Relaxed structures from a DFT study of an ordered alloy with Be on 1 of 16 Si sites in Si (Fd-3m); neutral Si15Be cell of symmetry F-43m, in tension along [111]

They can include metastable forms, forms that only their symmetry keeps from distorting, and reference structures, such as a clean host or a free molecule. Many lattices were held, and may come from another functional.

The crystal with its guest (Si15Be), relaxed in r2SCAN with its tensile strain held at 1% and its other strains free:
{"group": "R3m", "cell": {"a": 7.625, "c": 18.907}, "sites": [["Be", "3a", 0, 0, 0.9988], ["Si", "3a", 0, 0, 0.3751], ["Si", "3a", 0, 0, 0.4999], ["Si", "3a", 0, 0, 0.8795], ["Si", "9b", 0.0009, 0.5005, 0.8754], ["Si", "9b", 0.0028, 0.5014, 0.4991], ["Si", "9b", 0.1679, 0.3357, 0.3337], ["Si", "9b", 0.1728, 0.3456, 0.7075]]}

The crystal with its guest (Si15Be), relaxed in r2SCAN with its tensile strain held at 2.5% and its other strains free:
{"group": "R3m", "cell": {"a": 7.593, "c": 19.188}, "sites": [["Be", "3a", 0, 0, 0.9964], ["Si", "3a", 0, 0, 0.3757], ["Si", "3a", 0, 0, 0.4997], ["Si", "3a", 0, 0, 0.8797], ["Si", "9b", 0.0012, 0.5006, 0.8757], ["Si", "9b", 0.0032, 0.5016, 0.4987], ["Si", "9b", 0.1677, 0.3353, 0.3331], ["Si", "9b", 0.1729, 0.3459, 0.7086]]}

The crystal with its guest (Si15Be), relaxed in r2SCAN with its tensile strain held at 5% and its other strains free:
{"group": "R3m", "cell": {"a": 7.543, "c": 19.656}, "sites": [["Be", "3a", 0, 0, 0.0065], ["Si", "3a", 0, 0, 0.1198], ["Si", "3a", 0, 0, 0.5007], ["Si", "3a", 0, 0, 0.6234], ["Si", "9b", 0.0012, 0.5006, 0.0012], ["Si", "9b", 0.0122, 0.5061, 0.6231], ["Si", "9b", 0.1674, 0.3348, 0.4571], ["Si", "9b", 0.1687, 0.3374, 0.8352]]}

The crystal with its guest (Si15Be), relaxed in r2SCAN with its tensile strain held at 7.5% and its other strains free:
{"group": "R3m", "cell": {"a": 7.507, "c": 20.124}, "sites": [["Be", "3a", 0, 0, 0.0078], ["Si", "3a", 0, 0, 0.1197], ["Si", "3a", 0, 0, 0.501], ["Si", "3a", 0, 0, 0.623], ["Si", "9b", 0.001, 0.5005, 0.0016], ["Si", "9b", 0.0121, 0.5061, 0.6222], ["Si", "9b", 0.1675, 0.335, 0.4567], ["Si", "9b", 0.1689, 0.3378, 0.8356]]}

The crystal with its guest (Si15Be), relaxed in r2SCAN with its tensile strain held at 10% and its other strains free:
{"group": "R3m", "cell": {"a": 7.479, "c": 20.592}, "sites": [["Be", "3a", 0, 0, 0.0085], ["Si", "3a", 0, 0, 0.1199], ["Si", "3a", 0, 0, 0.5013], ["Si", "3a", 0, 0, 0.6228], ["Si", "9b", 0.0011, 0.5006, 0.0017], ["Si", "9b", 0.0127, 0.5063, 0.6218], ["Si", "9b", 0.1676, 0.3352, 0.4565], ["Si", "9b", 0.1689, 0.3379, 0.8359]]}

The crystal with its guest (Si15Be), relaxed in r2SCAN with its tensile strain held at 12.5% and its other strains free:
{"group": "R3m", "cell": {"a": 7.457, "c": 21.06}, "sites": [["Be", "3a", 0, 0, 0.9912], ["Si", "3a", 0, 0, 0.3772], ["Si", "3a", 0, 0, 0.4986], ["Si", "3a", 0, 0, 0.8799], ["Si", "9b", 0.002, 0.501, 0.8769], ["Si", "9b", 0.0046, 0.5023, 0.4973], ["Si", "9b", 0.1673, 0.3347, 0.3316], ["Si", "9b", 0.1733, 0.3466, 0.7118]]}

The crystal with its guest (Si15Be), relaxed in r2SCAN with its tensile strain held at 15% and its other strains free:
{"group": "R3m", "cell": {"a": 7.44, "c": 21.528}, "sites": [["Be", "3a", 0, 0, 0.0089], ["Si", "3a", 0, 0, 0.1204], ["Si", "3a", 0, 0, 0.5013], ["Si", "3a", 0, 0, 0.6228], ["Si", "9b", 0.0015, 0.5007, 0.0015], ["Si", "9b", 0.014, 0.507, 0.6215], ["Si", "9b", 0.1677, 0.3355, 0.4565], ["Si", "9b", 0.169, 0.338, 0.8361]]}

The crystal with its guest (Si15Be), relaxed in r2SCAN with its tensile strain held at 17.5% and its other strains free:
{"group": "R3m", "cell": {"a": 7.428, "c": 21.996}, "sites": [["Be", "3a", 0, 0, 0.0086], ["Si", "3a", 0, 0, 0.1207], ["Si", "3a", 0, 0, 0.5011], ["Si", "3a", 0, 0, 0.6231], ["Si", "9b", 0.0017, 0.5009, 0.001], ["Si", "9b", 0.0146, 0.5073, 0.6215], ["Si", "9b", 0.1678, 0.3357, 0.4568], ["Si", "9b", 0.1691, 0.3381, 0.8361]]}

The crystal with its guest (Si15Be), relaxed in r2SCAN with its tensile strain held at 22.5% and its other strains free:
{"group": "R3m", "cell": {"a": 7.406, "c": 22.932}, "sites": [["Be", "3a", 0, 0, 0.0068], ["Si", "3a", 0, 0, 0.1216], ["Si", "3a", 0, 0, 0.5008], ["Si", "3a", 0, 0, 0.624], ["Si", "9b", 0.0019, 0.501, 0.9997], ["Si", "9b", 0.0142, 0.5071, 0.6218], ["Si", "9b", 0.1679, 0.3358, 0.4582], ["Si", "9b", 0.1691, 0.3382, 0.836]]}

The crystal with its guest (Si15Be), relaxed in r2SCAN with its tensile strain held at 25% and its other strains free:
{"group": "R3m", "cell": {"a": 7.4, "c": 23.4}, "sites": [["Be", "3a", 0, 0, 0.0052], ["Si", "3a", 0, 0, 0.1226], ["Si", "3a", 0, 0, 0.5008], ["Si", "3a", 0, 0, 0.624], ["Si", "9b", 0.0017, 0.5009, 0.9987], ["Si", "9b", 0.0123, 0.5061, 0.6214], ["Si", "9b", 0.168, 0.336, 0.4597], ["Si", "9b", 0.1693, 0.3386, 0.8361]]}

The crystal with its guest (Si15Be), relaxed in r2SCAN with its tensile strain held at 20% and its other strains free:
{"group": "R3m", "cell": {"a": 7.421, "c": 22.464}, "sites": [["Be", "3a", 0, 0, 0.9923], ["Si", "3a", 0, 0, 0.3764], ["Si", "3a", 0, 0, 0.499], ["Si", "3a", 0, 0, 0.8789], ["Si", "9b", 0.0024, 0.5012, 0.8758], ["Si", "9b", 0.0051, 0.5025, 0.4973], ["Si", "9b", 0.1677, 0.3354, 0.3329], ["Si", "9b", 0.1739, 0.3478, 0.7118]]}

The crystal with its guest (Si15Be), relaxed in PBEsol with its tensile strain held at 1% and its other strains free:
{"group": "R3m", "cell": {"a": 7.607, "c": 18.867}, "sites": [["Be", "3a", 0, 0, 0.9988], ["Si", "3a", 0, 0, 0.3749], ["Si", "3a", 0, 0, 0.4998], ["Si", "3a", 0, 0, 0.8806], ["Si", "9b", 0.0015, 0.5007, 0.8755], ["Si", "9b", 0.0039, 0.5019, 0.4988], ["Si", "9b", 0.1685, 0.3369, 0.3339], ["Si", "9b", 0.1745, 0.349, 0.7071]]}

The crystal with its guest (Si15Be), relaxed in PBEsol with its tensile strain held at 2.5% and its other strains free:
{"group": "R3m", "cell": {"a": 7.574, "c": 19.147}, "sites": [["Be", "3a", 0, 0, 0.0034], ["Si", "3a", 0, 0, 0.1194], ["Si", "3a", 0, 0, 0.5004], ["Si", "3a", 0, 0, 0.6243], ["Si", "9b", 0.0033, 0.5017, 0], ["Si", "9b", 0.0163, 0.5081, 0.6252], ["Si", "9b", 0.1675, 0.335, 0.4574], ["Si", "9b", 0.1687, 0.3373, 0.835]]}

The crystal with its guest (Si15Be), relaxed in PBEsol with its tensile strain held at 5% and its other strains free:
{"group": "R3m", "cell": {"a": 7.516, "c": 19.614}, "sites": [["Be", "3a", 0, 0, 0.0061], ["Si", "3a", 0, 0, 0.119], ["Si", "3a", 0, 0, 0.5008], ["Si", "3a", 0, 0, 0.6234], ["Si", "9b", 0.0028, 0.5014, 0.0009], ["Si", "9b", 0.0169, 0.5084, 0.6236], ["Si", "9b", 0.1677, 0.3354, 0.4567], ["Si", "9b", 0.169, 0.338, 0.8357]]}

The crystal with its guest (Si15Be), relaxed in PBEsol with its tensile strain held at 7.5% and its other strains free:
{"group": "R3m", "cell": {"a": 7.469, "c": 20.081}, "sites": [["Be", "3a", 0, 0, 0.0076], ["Si", "3a", 0, 0, 0.1189], ["Si", "3a", 0, 0, 0.5014], ["Si", "3a", 0, 0, 0.6229], ["Si", "9b", 0.0028, 0.5014, 0.0013], ["Si", "9b", 0.0177, 0.5089, 0.6227], ["Si", "9b", 0.1679, 0.3357, 0.4561], ["Si", "9b", 0.1691, 0.3383, 0.8363]]}

The crystal with its guest (Si15Be), relaxed in PBEsol with its tensile strain held at 10% and its other strains free:
{"group": "R3m", "cell": {"a": 7.436, "c": 20.548}, "sites": [["Be", "3a", 0, 0, 0.0083], ["Si", "3a", 0, 0, 0.1191], ["Si", "3a", 0, 0, 0.5018], ["Si", "3a", 0, 0, 0.6227], ["Si", "9b", 0.0031, 0.5015, 0.0015], ["Si", "9b", 0.0186, 0.5093, 0.6223], ["Si", "9b", 0.1679, 0.3358, 0.4557], ["Si", "9b", 0.1691, 0.3381, 0.8366]]}

The crystal with its guest (Si15Be), relaxed in PBEsol with its tensile strain held at 12.5% and its other strains free:
{"group": "R3m", "cell": {"a": 7.406, "c": 21.015}, "sites": [["Be", "3a", 0, 0, 0.0089], ["Si", "3a", 0, 0, 0.1194], ["Si", "3a", 0, 0, 0.5018], ["Si", "3a", 0, 0, 0.6224], ["Si", "9b", 0.0034, 0.5017, 0.0015], ["Si", "9b", 0.0199, 0.5099, 0.622], ["Si", "9b", 0.168, 0.336, 0.4554], ["Si", "9b", 0.169, 0.338, 0.8369]]}

The crystal with its guest (Si15Be), relaxed in PBEsol with its tensile strain held at 15% and its other strains free:
{"group": "R3m", "cell": {"a": 7.385, "c": 21.482}, "sites": [["Be", "3a", 0, 0, 0.0091], ["Si", "3a", 0, 0, 0.1198], ["Si", "3a", 0, 0, 0.5018], ["Si", "3a", 0, 0, 0.6224], ["Si", "9b", 0.0036, 0.5018, 0.0014], ["Si", "9b", 0.0209, 0.5105, 0.6218], ["Si", "9b", 0.1681, 0.3362, 0.4554], ["Si", "9b", 0.1689, 0.3378, 0.8371]]}

The crystal with its guest (Si15Be), relaxed in PBEsol with its tensile strain held at 17.5% and its other strains free:
{"group": "R3m", "cell": {"a": 7.369, "c": 21.949}, "sites": [["Be", "3a", 0, 0, 0.991], ["Si", "3a", 0, 0, 0.3774], ["Si", "3a", 0, 0, 0.4983], ["Si", "3a", 0, 0, 0.8798], ["Si", "9b", 0.0029, 0.5015, 0.8777], ["Si", "9b", 0.0043, 0.5022, 0.4963], ["Si", "9b", 0.1686, 0.3371, 0.3322], ["Si", "9b", 0.1774, 0.3548, 0.7116]]}

The crystal with its guest (Si15Be), relaxed in PBEsol with its tensile strain held at 20% and its other strains free:
{"group": "R3m", "cell": {"a": 7.352, "c": 22.417}, "sites": [["Be", "3a", 0, 0, 0.9912], ["Si", "3a", 0, 0, 0.3772], ["Si", "3a", 0, 0, 0.4984], ["Si", "3a", 0, 0, 0.8794], ["Si", "9b", 0.003, 0.5015, 0.8772], ["Si", "9b", 0.0042, 0.5021, 0.4963], ["Si", "9b", 0.1685, 0.3371, 0.3326], ["Si", "9b", 0.1772, 0.3544, 0.7117]]}

The crystal with its guest (Si15Be), relaxed in PBEsol with its tensile strain held at 25% and its other strains free:
{"group": "R3m", "cell": {"a": 7.326, "c": 23.351}, "sites": [["Be", "3a", 0, 0, 0.0073], ["Si", "3a", 0, 0, 0.1218], ["Si", "3a", 0, 0, 0.5012], ["Si", "3a", 0, 0, 0.623], ["Si", "9b", 0.0029, 0.5015, 0.9993], ["Si", "9b", 0.0185, 0.5093, 0.6212], ["Si", "9b", 0.1683, 0.3365, 0.458], ["Si", "9b", 0.1689, 0.3378, 0.837]]}

The crystal with its guest (Si15Be), relaxed in PBEsol with its tensile strain held at 22.5% and its other strains free:
{"group": "R3m", "cell": {"a": 7.341, "c": 22.884}, "sites": [["Be", "3a", 0, 0, 0.008], ["Si", "3a", 0, 0, 0.1211], ["Si", "3a", 0, 0, 0.5014], ["Si", "3a", 0, 0, 0.6229], ["Si", "9b", 0.0034, 0.5017, 0], ["Si", "9b", 0.0198, 0.5099, 0.6213], ["Si", "9b", 0.1682, 0.3364, 0.4571], ["Si", "9b", 0.1689, 0.3378, 0.837]]}

The crystal with its guest (Si15Be), relaxed in RPBE with its tensile strain held at 1% and its other strains free:
{"group": "R3m", "cell": {"a": 7.702, "c": 19.098}, "sites": [["Be", "3a", 0, 0, 0.0012], ["Si", "3a", 0, 0, 0.1202], ["Si", "3a", 0, 0, 0.5001], ["Si", "3a", 0, 0, 0.625], ["Si", "9b", 0.0027, 0.5013, 0.9996], ["Si", "9b", 0.0132, 0.5066, 0.626], ["Si", "9b", 0.1672, 0.3344, 0.458], ["Si", "9b", 0.1682, 0.3364, 0.8343]]}

The crystal with its guest (Si15Be), relaxed in RPBE with its tensile strain held at 2.5% and its other strains free:
{"group": "R3m", "cell": {"a": 7.673, "c": 19.382}, "sites": [["Be", "3a", 0, 0, 0.0032], ["Si", "3a", 0, 0, 0.12], ["Si", "3a", 0, 0, 0.5003], ["Si", "3a", 0, 0, 0.6244], ["Si", "9b", 0.0023, 0.5012, 0.0002], ["Si", "9b", 0.0134, 0.5067, 0.625], ["Si", "9b", 0.1673, 0.3346, 0.4576], ["Si", "9b", 0.1684, 0.3368, 0.8346]]}

The crystal with its guest (Si15Be), relaxed in RPBE with its tensile strain held at 5% and its other strains free:
{"group": "R3m", "cell": {"a": 7.624, "c": 19.855}, "sites": [["Be", "3a", 0, 0, 0.0058], ["Si", "3a", 0, 0, 0.1195], ["Si", "3a", 0, 0, 0.5007], ["Si", "3a", 0, 0, 0.6236], ["Si", "9b", 0.0016, 0.5008, 0.001], ["Si", "9b", 0.0133, 0.5067, 0.6234], ["Si", "9b", 0.1675, 0.335, 0.4571], ["Si", "9b", 0.1688, 0.3377, 0.8352]]}

The crystal with its guest (Si15Be), relaxed in RPBE with its tensile strain held at 7.5% and its other strains free:
{"group": "R3m", "cell": {"a": 7.585, "c": 20.327}, "sites": [["Be", "3a", 0, 0, 0.9927], ["Si", "3a", 0, 0, 0.3769], ["Si", "3a", 0, 0, 0.4989], ["Si", "3a", 0, 0, 0.8808], ["Si", "9b", 0.0019, 0.5009, 0.8766], ["Si", "9b", 0.0048, 0.5024, 0.4977], ["Si", "9b", 0.1674, 0.3348, 0.3318], ["Si", "9b", 0.1734, 0.3468, 0.7108]]}

The crystal with its guest (Si15Be), relaxed in RPBE with its tensile strain held at 10% and its other strains free:
{"group": "R3m", "cell": {"a": 7.559, "c": 20.8}, "sites": [["Be", "3a", 0, 0, 0.9922], ["Si", "3a", 0, 0, 0.377], ["Si", "3a", 0, 0, 0.4987], ["Si", "3a", 0, 0, 0.8806], ["Si", "9b", 0.002, 0.501, 0.8768], ["Si", "9b", 0.0049, 0.5025, 0.4975], ["Si", "9b", 0.1674, 0.3349, 0.3317], ["Si", "9b", 0.1736, 0.3472, 0.7112]]}

The crystal with its guest (Si15Be), relaxed in RPBE with its tensile strain held at 12.5% and its other strains free:
{"group": "R3m", "cell": {"a": 7.535, "c": 21.273}, "sites": [["Be", "3a", 0, 0, 0.0083], ["Si", "3a", 0, 0, 0.1196], ["Si", "3a", 0, 0, 0.5014], ["Si", "3a", 0, 0, 0.6229], ["Si", "9b", 0.0018, 0.5009, 0.0016], ["Si", "9b", 0.0147, 0.5074, 0.6219], ["Si", "9b", 0.1678, 0.3355, 0.4564], ["Si", "9b", 0.1692, 0.3384, 0.8361]]}

The crystal with its guest (Si15Be), relaxed in RPBE with its tensile strain held at 15% and its other strains free:
{"group": "R3m", "cell": {"a": 7.519, "c": 21.746}, "sites": [["Be", "3a", 0, 0, 0.9916], ["Si", "3a", 0, 0, 0.377], ["Si", "3a", 0, 0, 0.4987], ["Si", "3a", 0, 0, 0.8801], ["Si", "9b", 0.0024, 0.5012, 0.8768], ["Si", "9b", 0.0051, 0.5025, 0.4972], ["Si", "9b", 0.1677, 0.3354, 0.332], ["Si", "9b", 0.1745, 0.349, 0.7115]]}

The crystal with its guest (Si15Be), relaxed in RPBE with its tensile strain held at 17.5% and its other strains free:
{"group": "R3m", "cell": {"a": 7.506, "c": 22.218}, "sites": [["Be", "3a", 0, 0, 0.008], ["Si", "3a", 0, 0, 0.1202], ["Si", "3a", 0, 0, 0.5011], ["Si", "3a", 0, 0, 0.6233], ["Si", "9b", 0.0023, 0.5012, 0.0009], ["Si", "9b", 0.0163, 0.5081, 0.6219], ["Si", "9b", 0.1679, 0.3358, 0.4568], ["Si", "9b", 0.1692, 0.3385, 0.8361]]}

The crystal with its guest (Si15Be), relaxed in RPBE with its tensile strain held at 22.5% and its other strains free:
{"group": "R3m", "cell": {"a": 7.493, "c": 23.164}, "sites": [["Be", "3a", 0, 0, 0.0062], ["Si", "3a", 0, 0, 0.1212], ["Si", "3a", 0, 0, 0.5006], ["Si", "3a", 0, 0, 0.6242], ["Si", "9b", 0.0023, 0.5012, 0.9996], ["Si", "9b", 0.015, 0.5075, 0.6222], ["Si", "9b", 0.168, 0.3359, 0.4583], ["Si", "9b", 0.1694, 0.3387, 0.8358]]}

The crystal with its guest (Si15Be), relaxed in RPBE with its tensile strain held at 25% and its other strains free:
{"group": "R3m", "cell": {"a": 7.51, "c": 23.636}, "sites": [["Be", "3a", 0, 0, 0.9976], ["Si", "3a", 0, 0, 0.1251], ["Si", "3a", 0, 0, 0.5032], ["Si", "3a", 0, 0, 0.6218], ["Si", "9b", 0.002, 0.501, 0.9956], ["Si", "9b", 0.0121, 0.506, 0.6198], ["Si", "9b", 0.1683, 0.3365, 0.4633], ["Si", "9b", 0.1701, 0.3402, 0.8387]]}

The crystal with its guest (Si15Be), relaxed in RPBE with its tensile strain held at 20% and its other strains free:
{"group": "R3m", "cell": {"a": 7.499, "c": 22.691}, "sites": [["Be", "3a", 0, 0, 0.9928], ["Si", "3a", 0, 0, 0.3763], ["Si", "3a", 0, 0, 0.4991], ["Si", "3a", 0, 0, 0.8794], ["Si", "9b", 0.0026, 0.5013, 0.8758], ["Si", "9b", 0.0054, 0.5027, 0.4973], ["Si", "9b", 0.1679, 0.3358, 0.333], ["Si", "9b", 0.1744, 0.3488, 0.7114]]}
